Relaxed structures from a DFT study of Cr on S's site in free-standing monolayer 2H-WS2

They can include metastable forms and reference structures, such as a clean host or a free molecule. Learned potentials proposed many of the starting structures, and made any amorphous part.

A slab (CrS71W36, charge +2, net moment 2 μB), relaxed in r2SCAN+rVV10:
108
Lattice="19.0199 0 0 -9.5099 16.4717 0 0 0 19" pbc="T T F"
S -0.008 1.825 7.712
S -1.592 4.636 7.735
S -7.878 15.518 7.737
S 3.158 1.849 7.792
S 6.33 1.838 7.841
S 9.502 1.836 7.85
S 12.672 1.838 7.836
S 15.819 1.815 7.775
S 1.596 4.553 7.791
S 4.75 4.573 7.847
S 11.081 4.573 7.846
S 14.246 4.577 7.814
S -3.182 7.335 7.812
S 0.009 7.34 7.807
S 3.175 7.307 7.841
S 12.669 7.319 7.833
S -4.757 10.065 7.825
S -1.58 10.073 7.822
S 1.594 10.068 7.836
S 4.756 10.057 7.85
S 7.918 10.054 7.847
S 11.088 10.055 7.834
S -6.331 12.793 7.813
S -3.161 12.809 7.822
S 0.008 12.816 7.835
S 3.175 12.807 7.842
S 6.343 12.799 7.837
S 9.502 12.795 7.815
S 4.735 15.545 7.822
S 7.9 15.537 7.777
S -4.734 15.555 7.807
S -1.576 15.562 7.836
S 1.584 15.56 7.842
S 7.916 4.573 7.856
S 6.333 7.311 7.856
S 9.499 7.315 7.85
W -1.567 2.8 9.243
W -9.452 16.462 9.247
W 1.512 2.7 9.322
W -0.006 5.481 9.337
W -6.354 16.469 9.337
W 6.339 16.469 9.347
W 6.34 0.001 9.391
W 9.509 0.006 9.406
W 12.684 0.005 9.398
W 4.725 2.743 9.396
W 7.911 2.74 9.414
W 11.097 2.745 9.409
W 14.277 2.754 9.376
W -3.17 5.491 9.357
W 3.149 5.464 9.396
W 6.332 5.483 9.418
W 9.501 5.491 9.415
W 12.675 5.488 9.395
W -1.588 8.233 9.374
W 1.589 8.23 9.391
W 4.746 8.229 9.414
W 7.917 8.227 9.415
W 11.094 8.231 9.403
W 14.26 8.239 9.387
W -3.165 10.98 9.386
W 0.001 10.984 9.393
W 3.171 10.976 9.406
W 6.343 10.978 9.409
W 9.508 10.981 9.396
W 12.677 10.974 9.388
W -7.922 13.722 9.358
W -4.756 13.728 9.374
W -1.586 13.724 9.393
W 1.593 13.728 9.402
W 4.763 13.729 9.398
W 7.936 13.732 9.377
S 3.074 1.806 10.912
S 15.944 1.833 10.905
S -1.558 4.55 10.89
S 1.516 4.501 10.913
S 14.28 4.579 10.94
S -3.164 7.309 10.935
S -0.007 7.298 10.926
S -4.754 10.067 10.949
S -1.585 10.058 10.946
S -6.344 12.82 10.935
S -3.177 12.812 10.946
S 9.521 12.823 10.941
S -7.933 15.59 10.891
S -4.778 15.563 10.926
S 4.775 15.568 10.944
S 7.977 15.635 10.906
S 6.31 1.821 10.963
S 9.506 1.83 10.972
S 12.704 1.838 10.956
S 4.727 4.56 10.968
S 7.916 4.569 10.978
S 11.099 4.575 10.969
S 3.15 7.298 10.962
S 6.33 7.314 10.979
S 9.509 7.32 10.974
S 12.685 7.32 10.958
S 1.58 10.058 10.958
S 4.752 10.063 10.973
S 7.929 10.069 10.969
S 11.097 10.068 10.958
S -0.001 12.811 10.958
S 3.178 12.815 10.964
S 6.358 12.826 10.957
S -1.591 15.555 10.958
S 1.592 15.56 10.964
Cr -0.472 1.566 11.288

A slab (CrS71W36, charge +2, net moment 4 μB), relaxed in r2SCAN+rVV10:
108
Lattice="19.0199 0 0 -9.5099 16.4717 0 0 0 19" pbc="T T F"
S 0 1.829 7.566
S 3.177 1.842 7.648
S 15.844 1.843 7.649
S -1.6 4.573 7.649
S 1.599 4.575 7.647
S 7.933 15.545 7.648
S 6.339 1.838 7.718
S 9.509 1.836 7.73
S 12.681 1.839 7.716
S 4.761 4.578 7.715
S 7.926 4.579 7.735
S 11.094 4.578 7.734
S 14.259 4.578 7.715
S -3.177 7.314 7.717
S -0.001 7.325 7.697
S 3.177 7.315 7.716
S 6.344 7.319 7.734
S 9.509 7.32 7.741
S 12.676 7.32 7.735
S -4.762 10.062 7.731
S -1.59 10.065 7.719
S 1.589 10.064 7.718
S 4.761 10.062 7.729
S 7.927 10.063 7.734
S 11.093 10.062 7.735
S -6.349 12.808 7.719
S -3.173 12.808 7.72
S -0.001 12.811 7.72
S 3.173 12.809 7.718
S 6.349 12.807 7.716
S 9.51 12.804 7.716
S -7.934 15.543 7.65
S -4.751 15.552 7.699
S -1.584 15.561 7.719
S 1.584 15.56 7.718
S 4.751 15.553 7.697
W 3.141 0.016 9.222
W 15.877 0.015 9.222
W 0 0.053 9.158
W -1.537 2.717 9.159
W 1.539 2.718 9.155
W 0 5.457 9.221
W 6.329 0.004 9.272
W 9.512 0.002 9.283
W 12.689 0.006 9.27
W 4.734 2.745 9.265
W 7.918 2.747 9.291
W 11.1 2.744 9.29
W 14.287 2.745 9.265
W 3.159 5.472 9.264
W 6.335 5.486 9.292
W 9.512 5.489 9.3
W 12.684 5.489 9.292
W 15.859 5.47 9.265
W -4.751 8.229 9.291
W -1.586 8.226 9.271
W 1.583 8.223 9.271
W 4.754 8.229 9.29
W 7.923 8.237 9.3
W 11.094 8.234 9.3
W -6.345 10.987 9.292
W -3.174 10.978 9.284
W 0.002 10.976 9.278
W 3.172 10.981 9.282
W 6.343 10.985 9.29
W 9.511 10.985 9.293
W -4.763 13.731 9.273
W -1.589 13.73 9.279
W 1.587 13.727 9.278
W 4.766 13.731 9.27
W 7.936 13.745 9.265
W 11.082 13.743 9.267
S 3.073 1.824 10.783
S 6.313 1.828 10.837
S 9.51 1.828 10.848
S 12.707 1.829 10.836
S 15.945 1.823 10.783
S -1.532 4.494 10.784
S 1.532 4.494 10.783
S 4.735 4.564 10.837
S 14.284 4.563 10.837
S -3.155 7.297 10.836
S -0.001 7.28 10.812
S 3.155 7.298 10.836
S -4.754 10.066 10.849
S -1.583 10.055 10.837
S 1.584 10.054 10.837
S 4.753 10.066 10.847
S -6.353 12.836 10.838
S -3.178 12.817 10.838
S 0 12.811 10.837
S 3.179 12.818 10.836
S 6.352 12.835 10.836
S 9.508 12.833 10.838
S -7.968 15.644 10.785
S -4.79 15.576 10.814
S -1.595 15.56 10.838
S 1.596 15.559 10.837
S 4.789 15.576 10.812
S 7.967 15.642 10.783
S 7.918 4.571 10.856
S 11.102 4.57 10.855
S 6.333 7.316 10.855
S 9.509 7.32 10.861
S 12.687 7.316 10.856
S 7.924 10.074 10.856
S 11.095 10.073 10.857
Cr 0.033 1.835 11.434

A slab (CrS71W36, charge +1, net moment 5 μB), relaxed in r2SCAN+rVV10:
108
Lattice="19.0199 0 0 -9.5099 16.4717 0 0 0 19" pbc="T T F"
S 0.001 1.83 7.58
S 3.18 1.842 7.665
S 6.341 1.838 7.734
S 9.51 1.836 7.747
S 12.68 1.839 7.733
S 15.842 1.844 7.665
S -1.6 4.577 7.665
S 1.601 4.577 7.665
S 4.763 4.579 7.732
S 14.258 4.58 7.732
S -3.178 7.317 7.734
S 0 7.328 7.715
S 3.178 7.317 7.734
S -4.76 10.063 7.747
S -1.588 10.066 7.735
S 1.589 10.066 7.735
S 4.761 10.063 7.746
S -6.347 12.806 7.734
S -3.171 12.808 7.736
S 0.001 12.811 7.737
S 3.173 12.808 7.735
S 6.348 12.806 7.733
S 9.511 12.802 7.732
S -7.93 15.541 7.664
S 7.932 15.542 7.663
S -4.748 15.552 7.716
S -1.582 15.559 7.736
S 1.584 15.56 7.735
S 4.749 15.553 7.715
S 7.928 4.578 7.751
S 11.093 4.578 7.751
S 6.344 7.321 7.751
S 9.51 7.32 7.757
S 12.676 7.321 7.751
S 7.927 10.062 7.751
S 11.094 10.062 7.751
W 3.143 0.015 9.239
W 15.878 0.016 9.239
W 0.001 0.052 9.17
W -1.538 2.719 9.173
W 1.54 2.719 9.172
W 0 5.459 9.239
W 6.333 0.005 9.29
W 9.511 0.002 9.303
W 12.689 0.005 9.29
W 4.735 2.746 9.283
W 7.92 2.746 9.309
W 11.101 2.746 9.309
W 14.286 2.746 9.283
W -3.16 5.473 9.283
W 3.161 5.472 9.283
W 6.337 5.488 9.31
W 9.51 5.49 9.319
W 12.683 5.488 9.31
W -4.753 8.23 9.309
W -1.585 8.227 9.29
W 1.586 8.226 9.29
W 4.753 8.23 9.309
W 7.925 8.236 9.319
W 11.095 8.236 9.319
W -6.343 10.985 9.31
W -3.171 10.98 9.303
W 0.001 10.978 9.298
W 3.172 10.98 9.302
W 6.344 10.986 9.309
W 9.51 10.984 9.31
W -7.935 13.743 9.283
W -4.763 13.73 9.291
W -1.587 13.728 9.298
W 1.589 13.728 9.298
W 4.764 13.731 9.29
W 7.936 13.743 9.282
S 3.075 1.825 10.801
S 15.946 1.824 10.801
S -1.533 4.496 10.801
S 1.533 4.495 10.8
S 0 7.282 10.831
S -7.968 15.642 10.801
S -4.788 15.576 10.832
S 4.79 15.576 10.831
S 7.969 15.642 10.799
S 6.314 1.829 10.857
S 9.511 1.828 10.87
S 12.707 1.829 10.857
S 4.737 4.565 10.857
S 7.919 4.571 10.877
S 11.101 4.571 10.877
S 14.284 4.565 10.857
S -3.156 7.299 10.857
S 3.156 7.299 10.857
S 6.333 7.317 10.877
S 9.51 7.32 10.883
S 12.687 7.317 10.877
S -4.753 10.066 10.87
S -1.582 10.056 10.859
S 1.584 10.056 10.859
S 4.754 10.067 10.869
S 7.925 10.073 10.877
S 11.096 10.073 10.877
S -6.352 12.834 10.857
S -3.177 12.817 10.859
S 0.001 12.811 10.859
S 3.179 12.818 10.858
S 6.353 12.834 10.856
S 9.51 12.832 10.857
S -1.594 15.56 10.859
S 1.596 15.56 10.859
Cr 0.013 1.818 11.42

A slab (CrS71W36, net moment 4 μB), relaxed in r2SCAN+rVV10:
108
Lattice="19.0199 0 0 -9.5099 16.4717 0 0 0 19" pbc="T T F"
S 0.005 1.835 7.667
S 3.225 1.809 7.704
S 15.828 1.83 7.738
S 1.594 4.627 7.709
S 7.924 15.544 7.747
S 6.357 1.831 7.796
S 9.514 1.832 7.816
S 12.675 1.833 7.805
S -1.594 4.567 7.754
S 4.772 4.585 7.785
S 7.936 4.58 7.817
S 11.099 4.579 7.825
S 14.263 4.579 7.811
S -3.176 7.313 7.818
S -0.006 7.333 7.792
S 3.18 7.331 7.799
S 6.349 7.329 7.819
S 9.516 7.326 7.832
S 12.681 7.323 7.833
S -4.761 10.063 7.834
S -1.592 10.064 7.82
S 1.584 10.067 7.812
S 4.76 10.068 7.819
S 7.931 10.069 7.828
S 11.096 10.068 7.835
S -6.351 12.811 7.82
S -3.174 12.803 7.819
S -0.005 12.806 7.816
S 3.165 12.804 7.81
S 6.344 12.807 7.809
S 9.512 12.811 7.816
S -4.745 15.542 7.79
S 4.737 15.544 7.784
S -7.942 15.556 7.759
S -1.582 15.551 7.809
S 1.578 15.553 7.808
W 1.609 2.748 9.19
W 3.156 0.017 9.31
W 15.855 0.005 9.315
W 18.977 0.07 9.274
W 4.75 2.745 9.333
W 17.456 2.673 9.262
W 0.005 5.465 9.311
W 3.168 5.481 9.336
W 6.336 0.002 9.36
W 9.509 -0.001 9.374
W 12.68 -0.001 9.361
W 7.926 2.745 9.374
W 11.1 2.743 9.38
W 14.279 2.738 9.355
W -3.156 5.466 9.362
W 6.342 5.491 9.371
W 9.514 5.491 9.389
W 12.686 5.486 9.388
W -4.75 8.228 9.394
W -1.585 8.225 9.373
W 1.585 8.228 9.363
W 4.755 8.235 9.378
W 7.927 8.239 9.391
W 11.098 8.238 9.399
W -6.343 10.99 9.395
W -3.172 10.979 9.389
W -0.002 10.976 9.379
W 3.169 10.979 9.377
W 6.342 10.987 9.384
W 9.51 10.991 9.391
W -4.762 13.73 9.373
W -1.589 13.725 9.378
W 1.583 13.724 9.374
W 4.755 13.727 9.364
W 7.928 13.746 9.361
W -7.938 13.753 9.366
S 3.09 1.837 10.855
S 6.317 1.833 10.919
S 9.509 1.827 10.939
S 12.7 1.824 10.928
S 15.919 1.807 10.884
S -1.526 4.469 10.875
S 1.55 4.491 10.856
S 4.741 4.564 10.909
S 7.919 4.572 10.941
S 11.101 4.568 10.949
S 14.286 4.556 10.932
S -3.152 7.29 10.94
S 0.004 7.279 10.908
S 3.161 7.295 10.922
S 6.335 7.316 10.943
S -1.582 10.054 10.943
S 1.584 10.053 10.936
S 4.753 10.066 10.942
S -6.355 12.842 10.941
S -3.177 12.818 10.942
S -0.001 12.81 10.939
S 3.173 12.814 10.934
S 6.346 12.834 10.932
S 9.506 12.842 10.937
S -4.784 15.579 10.907
S -1.595 15.561 10.934
S 1.59 15.557 10.932
S 4.773 15.568 10.907
S 7.941 15.636 10.887
S -7.979 15.663 10.878
S 9.51 7.32 10.956
S 12.687 7.314 10.957
S -4.754 10.066 10.954
S 7.923 10.075 10.952
S 11.094 10.076 10.958
Cr 0.205 2.006 11.333

A slab (CrS71W36, net moment 6 μB), relaxed in r2SCAN+rVV10:
108
Lattice="19.0199 0 0 -9.5099 16.4717 0 0 0 19" pbc="T T F"
S -0.008 1.84 7.574
S 3.194 1.833 7.646
S 15.811 1.83 7.629
S -1.602 4.603 7.635
S 6.346 1.835 7.715
S 9.507 1.834 7.727
S 12.666 1.834 7.709
S 1.594 4.572 7.661
S 4.759 4.58 7.72
S 7.923 4.581 7.736
S 11.085 4.581 7.73
S 14.248 4.586 7.703
S -3.18 7.328 7.712
S 0.002 7.326 7.705
S 3.175 7.314 7.727
S 6.34 7.324 7.743
S 9.505 7.327 7.744
S 12.671 7.329 7.733
S -4.76 10.068 7.732
S -1.585 10.066 7.723
S 1.591 10.064 7.729
S 4.761 10.064 7.742
S 7.925 10.069 7.745
S 11.09 10.07 7.74
S -6.345 12.808 7.721
S -3.166 12.805 7.721
S 0.004 12.807 7.726
S 3.174 12.806 7.728
S 6.35 12.813 7.729
S 9.509 12.811 7.726
S -7.921 15.544 7.654
S -4.737 15.546 7.694
S 4.747 15.549 7.701
S -1.578 15.554 7.718
S 1.583 15.554 7.72
S 7.934 15.556 7.664
W 17.428 2.734 9.124
W 3.164 0.008 9.226
W 15.867 0.023 9.225
W 0.033 0.068 9.17
W 1.565 2.682 9.161
W 14.271 2.746 9.25
W -0.007 5.458 9.227
W 6.34 0.001 9.272
W 9.511 0 9.285
W 12.684 0.004 9.272
W 4.742 2.739 9.264
W 7.92 2.745 9.291
W 11.096 2.746 9.287
W 3.157 5.467 9.271
W 6.335 5.488 9.297
W 9.506 5.492 9.301
W 12.677 5.492 9.286
W 15.853 5.481 9.252
W -4.755 8.234 9.291
W -1.586 8.227 9.275
W 1.583 8.224 9.282
W 4.75 8.23 9.302
W 7.922 8.24 9.309
W 11.093 8.241 9.304
W -6.342 10.989 9.296
W -3.169 10.979 9.288
W 0.002 10.976 9.288
W 3.172 10.98 9.296
W 6.343 10.991 9.303
W 9.51 10.992 9.302
W -7.929 13.748 9.271
W -4.756 13.728 9.274
W -1.584 13.725 9.284
W 1.589 13.727 9.287
W 4.762 13.734 9.282
W 7.938 13.754 9.276
S 3.097 1.809 10.8
S 6.319 1.825 10.839
S 12.702 1.833 10.834
S 15.926 1.838 10.78
S -1.554 4.491 10.774
S 1.531 4.473 10.783
S 4.734 4.558 10.841
S 14.279 4.566 10.825
S -3.16 7.297 10.837
S -0.004 7.277 10.819
S 3.152 7.292 10.848
S -1.583 10.053 10.846
S -6.346 12.837 10.843
S -3.173 12.816 10.844
S 0.001 12.81 10.848
S 6.354 12.843 10.85
S 9.514 12.843 10.847
S -7.945 15.644 10.8
S -4.773 15.569 10.817
S -1.59 15.558 10.842
S 1.595 15.561 10.844
S 4.785 15.581 10.818
S 7.977 15.662 10.787
S 9.51 1.828 10.85
S 7.918 4.57 10.86
S 11.1 4.572 10.855
S 6.332 7.315 10.866
S 9.509 7.322 10.868
S 12.685 7.318 10.857
S -4.753 10.067 10.854
S 1.582 10.054 10.851
S 4.754 10.067 10.863
S 7.925 10.077 10.868
S 11.096 10.077 10.864
S 3.177 12.819 10.85
Cr 0.069 1.776 11.426

A slab (CrS71W36, charge +1, net moment 5 μB), relaxed in HSE06:
108
Lattice="18.9535 0 0 -9.4768 16.4142 0 0 0 19" pbc="T T F"
S 0 1.824 7.559
S 3.165 1.839 7.635
S 15.791 1.84 7.635
S -1.596 4.556 7.635
S 1.595 4.557 7.635
S -7.907 15.49 7.635
S 7.909 15.49 7.635
S 6.317 1.833 7.697
S 9.477 1.83 7.708
S 12.636 1.833 7.696
S 4.745 4.563 7.697
S 7.899 4.563 7.713
S 11.054 4.563 7.712
S 14.208 4.564 7.696
S -3.166 7.291 7.696
S 0 7.301 7.679
S 3.166 7.291 7.697
S 6.321 7.295 7.713
S 9.477 7.295 7.718
S 12.632 7.295 7.712
S -4.744 10.028 7.708
S -1.583 10.031 7.697
S 1.583 10.031 7.697
S 4.744 10.028 7.708
S 7.899 10.028 7.712
S 11.054 10.028 7.713
S -6.326 12.762 7.697
S -3.161 12.764 7.697
S 0 12.767 7.698
S 3.161 12.764 7.696
S 6.326 12.763 7.696
S 9.477 12.759 7.696
S -4.734 15.499 7.68
S -1.578 15.506 7.697
S 1.578 15.506 7.696
S 4.734 15.5 7.678
W 0 0.052 9.142
W -1.534 2.71 9.144
W 1.535 2.71 9.143
W 3.132 0.015 9.202
W 6.31 0.005 9.248
W 12.644 0.005 9.247
W 15.822 0.016 9.202
W 4.719 2.737 9.245
W 14.234 2.737 9.243
W -0.001 5.441 9.202
W -3.151 5.455 9.243
W 3.15 5.454 9.244
W -1.58 8.198 9.247
W 1.58 8.198 9.248
W -7.908 13.694 9.244
W -4.746 13.683 9.248
W 4.747 13.683 9.247
W 7.908 13.694 9.244
W 9.477 0.002 9.259
W 7.892 2.737 9.266
W 11.062 2.737 9.266
W 6.315 5.47 9.268
W 9.477 5.471 9.275
W 12.638 5.47 9.267
W -4.736 8.202 9.266
W 4.736 8.202 9.266
W 7.897 8.207 9.275
W 11.056 8.207 9.275
W -6.321 10.947 9.266
W -3.161 10.942 9.259
W 0 10.94 9.254
W 3.161 10.942 9.258
W 6.321 10.947 9.266
W 9.477 10.946 9.268
W -1.582 13.68 9.254
W 1.583 13.681 9.254
S 3.072 1.817 10.761
S 6.295 1.822 10.811
S 9.477 1.822 10.821
S 12.659 1.822 10.81
S 15.881 1.818 10.76
S -1.531 4.489 10.76
S 1.53 4.488 10.76
S 4.722 4.551 10.813
S 7.892 4.556 10.829
S 11.062 4.556 10.829
S 14.231 4.551 10.812
S -3.146 7.276 10.81
S 0 7.26 10.786
S 3.146 7.276 10.81
S 6.311 7.293 10.829
S 9.477 7.295 10.834
S 12.642 7.292 10.829
S -4.737 10.032 10.821
S -1.577 10.022 10.811
S 1.578 10.022 10.81
S 4.737 10.032 10.821
S 7.896 10.037 10.829
S 11.057 10.037 10.829
S -6.328 12.787 10.811
S -3.166 12.773 10.811
S 0 12.767 10.811
S 3.166 12.773 10.81
S 6.328 12.788 10.81
S 9.477 12.785 10.812
S -4.769 15.52 10.787
S -1.588 15.505 10.811
S 1.589 15.506 10.81
S 4.77 15.521 10.785
S -7.935 15.58 10.76
S 7.935 15.58 10.76
Cr 0.015 1.816 11.441

A slab (CrS71W36, net moment 4 μB), relaxed in HSE06:
108
Lattice="18.9535 0 0 -9.4768 16.4142 0 0 0 19" pbc="T T F"
S 0.007 1.829 7.639
S 3.209 1.808 7.676
S 15.776 1.828 7.704
S -1.587 4.547 7.722
S 1.59 4.607 7.68
S 4.755 4.57 7.749
S -7.915 15.504 7.726
S 4.72 15.491 7.743
S 7.899 15.49 7.71
S 6.334 1.826 7.758
S 9.481 1.826 7.775
S 12.632 1.829 7.766
S 7.909 4.565 7.777
S 11.061 4.564 7.785
S 14.214 4.563 7.773
S -3.164 7.286 7.78
S -0.005 7.304 7.755
S 3.169 7.305 7.76
S 6.327 7.303 7.779
S 9.484 7.301 7.792
S 12.637 7.297 7.793
S -4.744 10.028 7.793
S -1.587 10.029 7.78
S 1.578 10.032 7.771
S 4.744 10.034 7.778
S 7.903 10.035 7.787
S 11.057 10.034 7.794
S -6.329 12.768 7.781
S -3.164 12.76 7.779
S -0.006 12.762 7.774
S 3.154 12.76 7.768
S 6.323 12.764 7.769
S 9.479 12.767 7.777
S -4.732 15.491 7.753
S -1.578 15.499 7.769
S 1.572 15.5 7.767
W 18.907 0.067 9.235
W 1.601 2.74 9.163
W 17.395 2.662 9.227
W 3.144 0.018 9.273
W 6.314 0.003 9.317
W 9.475 -0.001 9.329
W 12.635 -0.001 9.316
W 15.798 0.004 9.272
W 4.735 2.738 9.293
W 7.898 2.736 9.33
W 11.062 2.735 9.335
W 14.229 2.729 9.315
W -3.146 5.447 9.321
W 0.006 5.446 9.273
W 3.159 5.465 9.295
W 6.321 5.473 9.327
W 9.481 5.473 9.344
W 12.642 5.468 9.344
W -4.733 8.2 9.349
W -1.579 8.197 9.33
W 1.58 8.2 9.319
W 4.739 8.207 9.332
W 7.9 8.211 9.346
W -3.161 10.941 9.343
W -0.002 10.938 9.333
W 3.158 10.941 9.331
W 6.32 10.949 9.338
W -6.321 10.952 9.35
W 9.477 10.952 9.346
W -7.911 13.704 9.324
W -4.746 13.684 9.329
W -1.583 13.678 9.332
W 1.578 13.677 9.327
W 4.738 13.679 9.318
W 7.9 13.698 9.319
W 11.06 8.21 9.353
S 3.089 1.833 10.816
S 15.858 1.797 10.841
S -1.524 4.46 10.831
S 1.552 4.486 10.815
S -7.95 15.602 10.833
S 7.908 15.578 10.843
S 6.298 1.827 10.872
S 9.477 1.821 10.889
S 12.654 1.817 10.88
S 14.234 4.542 10.886
S 4.727 4.551 10.863
S 7.893 4.557 10.892
S 11.062 4.553 10.9
S -3.142 7.267 10.892
S 0.005 7.257 10.861
S 3.152 7.274 10.874
S 6.314 7.292 10.894
S 9.477 7.295 10.906
S 12.642 7.289 10.907
S -4.738 10.031 10.904
S -1.577 10.02 10.893
S 1.579 10.019 10.886
S 4.736 10.032 10.892
S 7.895 10.04 10.902
S 11.055 10.04 10.908
S -6.332 12.796 10.893
S -3.166 12.774 10.893
S -0.001 12.766 10.888
S 3.162 12.77 10.883
S 6.322 12.788 10.883
S 9.472 12.795 10.89
S -4.766 15.525 10.86
S -1.589 15.507 10.884
S 1.584 15.503 10.882
S 4.754 15.512 10.858
Cr 0.174 1.962 11.361

A slab (CrS71W36, net moment 6 μB), relaxed in HSE06:
108
Lattice="18.9535 0 0 -9.4768 16.4142 0 0 0 19" pbc="T T F"
S -0.007 1.831 7.559
S 3.179 1.828 7.623
S 15.756 1.821 7.601
S -1.594 4.588 7.605
S 1.589 4.55 7.639
S -7.897 15.491 7.631
S 7.912 15.502 7.642
S 6.322 1.829 7.684
S 9.473 1.826 7.692
S 12.622 1.826 7.675
S 4.742 4.563 7.69
S 7.895 4.563 7.702
S 11.046 4.564 7.694
S 14.199 4.569 7.669
S -3.167 7.303 7.677
S 0.004 7.298 7.673
S 3.165 7.286 7.695
S 6.318 7.297 7.709
S 9.471 7.3 7.708
S 12.627 7.303 7.696
S -4.743 10.033 7.695
S -1.578 10.03 7.688
S 1.586 10.027 7.695
S 4.745 10.028 7.708
S 7.897 10.033 7.711
S 11.051 10.034 7.705
S -6.323 12.764 7.688
S -3.155 12.76 7.686
S 0.005 12.762 7.69
S 3.164 12.761 7.694
S 6.329 12.768 7.697
S 9.476 12.767 7.695
S -4.722 15.492 7.663
S -1.572 15.5 7.684
S 1.579 15.499 7.686
S 4.734 15.495 7.671
W 1.561 2.671 9.141
W 17.362 2.729 9.094
W 3.155 0.006 9.194
W 6.318 0 9.235
W 9.479 -0.001 9.246
W 12.64 0.004 9.234
W 15.812 0.02 9.193
W 0.036 0.064 9.15
W 4.726 2.73 9.233
W 11.057 2.736 9.247
W 14.22 2.736 9.213
W -0.006 5.44 9.195
W 3.148 5.448 9.238
W 12.633 5.473 9.245
W 15.796 5.463 9.213
W -4.738 8.206 9.25
W -1.58 8.198 9.236
W 1.579 8.195 9.245
W -3.157 10.94 9.248
W 0.002 10.937 9.249
W -7.901 13.697 9.238
W -4.738 13.679 9.237
W -1.577 13.676 9.244
W 1.584 13.678 9.248
W 4.746 13.684 9.245
W 7.911 13.703 9.242
W 7.893 2.734 9.253
W 6.313 5.468 9.26
W 9.474 5.472 9.261
W 4.734 8.2 9.264
W 7.895 8.21 9.269
W 11.054 8.211 9.263
W -6.319 10.949 9.256
W 3.161 10.941 9.258
W 6.322 10.951 9.265
W 9.477 10.952 9.264
S 15.862 1.833 10.742
S -1.555 4.484 10.737
S 1.529 4.465 10.749
S 3.097 1.799 10.766
S 6.301 1.818 10.798
S 9.478 1.821 10.806
S 12.656 1.826 10.791
S 4.721 4.543 10.803
S 7.893 4.553 10.817
S 11.061 4.556 10.81
S 14.227 4.551 10.782
S -3.15 7.273 10.792
S -0.004 7.255 10.778
S 3.143 7.269 10.808
S 6.312 7.29 10.823
S 9.477 7.295 10.823
S 12.641 7.292 10.811
S -4.735 10.031 10.809
S -1.578 10.018 10.802
S 1.577 10.019 10.808
S 4.737 10.031 10.82
S 7.898 10.04 10.825
S 11.059 10.039 10.82
S -6.322 12.788 10.801
S -3.161 12.769 10.8
S 0.002 12.765 10.804
S 3.166 12.773 10.807
S 6.33 12.795 10.809
S 9.481 12.793 10.808
S -4.753 15.512 10.777
S -1.583 15.502 10.799
S 1.589 15.506 10.8
S 4.766 15.525 10.777
S -7.909 15.578 10.766
S 7.945 15.598 10.753
Cr 0.058 1.783 11.441

A slab (CrS71W36, charge +2, net moment 4 μB), relaxed in HSE06:
108
Lattice="18.9535 0 0 -9.4768 16.4142 0 0 0 19" pbc="T T F"
S 0.001 1.822 7.548
S 3.16 1.841 7.626
S 15.797 1.839 7.617
S -1.594 4.555 7.62
S 1.596 4.551 7.624
S -7.906 15.492 7.623
S 7.91 15.495 7.618
S 6.318 1.832 7.681
S 9.474 1.828 7.687
S 12.637 1.836 7.674
S 4.741 4.559 7.68
S 7.897 4.565 7.693
S 11.058 4.562 7.689
S 14.209 4.56 7.674
S -3.162 7.289 7.674
S -0.002 7.296 7.658
S 3.164 7.29 7.679
S 6.324 7.293 7.694
S 9.474 7.292 7.697
S 12.632 7.298 7.691
S -4.747 10.026 7.687
S -1.584 10.033 7.676
S 1.587 10.028 7.675
S 4.743 10.025 7.687
S 7.899 10.031 7.692
S 11.058 10.029 7.693
S -6.327 12.767 7.679
S -3.159 12.764 7.678
S -0.002 12.764 7.676
S 3.161 12.767 7.674
S 6.331 12.763 7.676
S 9.476 12.759 7.679
S -4.738 15.498 7.664
S -1.581 15.51 7.677
S 1.582 15.505 7.673
S 4.736 15.499 7.659
W 0.001 0.049 9.131
W -1.533 2.71 9.132
W 1.53 2.707 9.139
W 3.134 0.02 9.192
W 6.306 0.001 9.232
W 12.644 0.009 9.226
W 15.821 0.016 9.185
W 4.723 2.735 9.232
W 7.893 2.742 9.248
W 11.058 2.735 9.244
W 14.239 2.734 9.223
W 0.003 5.44 9.187
W 3.151 5.458 9.23
W 12.64 5.473 9.246
W 15.798 5.454 9.225
W -4.731 8.198 9.245
W -1.579 8.202 9.227
W 1.574 8.195 9.229
W 4.741 8.199 9.247
W -3.166 10.938 9.239
W 0.006 10.936 9.233
W 3.162 10.948 9.238
W 6.317 10.946 9.246
W 9.48 10.943 9.25
W -6.321 10.953 9.248
W -4.743 13.679 9.232
W -1.581 13.687 9.235
W 1.578 13.678 9.232
W 4.752 13.679 9.227
W 7.908 13.699 9.227
W 11.043 13.692 9.23
W 0.006 16.412 9.238
W 6.309 5.466 9.251
W 9.482 5.467 9.254
W 7.897 8.213 9.255
W 11.052 8.205 9.254
S 15.881 1.817 10.747
S -1.533 4.493 10.744
S 1.533 4.492 10.749
S -7.932 15.579 10.749
S 7.933 15.581 10.746
S 3.075 1.819 10.753
S 6.3 1.821 10.796
S 9.477 1.819 10.801
S 12.658 1.825 10.79
S 4.721 4.549 10.8
S 14.229 4.548 10.793
S 7.892 4.559 10.811
S 11.066 4.554 10.809
S -3.143 7.276 10.792
S -0.003 7.26 10.77
S 3.145 7.281 10.793
S 6.316 7.292 10.811
S 9.475 7.292 10.815
S 12.641 7.295 10.808
S -4.739 10.028 10.802
S -1.578 10.025 10.79
S 1.582 10.022 10.791
S 4.735 10.03 10.802
S 7.895 10.04 10.811
S 11.06 10.036 10.81
S -6.328 12.789 10.797
S -3.161 12.771 10.792
S -0.001 12.764 10.79
S 3.165 12.776 10.79
S 6.33 12.787 10.793
S 9.474 12.782 10.797
S -4.769 15.516 10.774
S -1.587 15.508 10.793
S 1.593 15.504 10.791
S 4.767 15.517 10.766
Cr 0.013 1.808 11.452
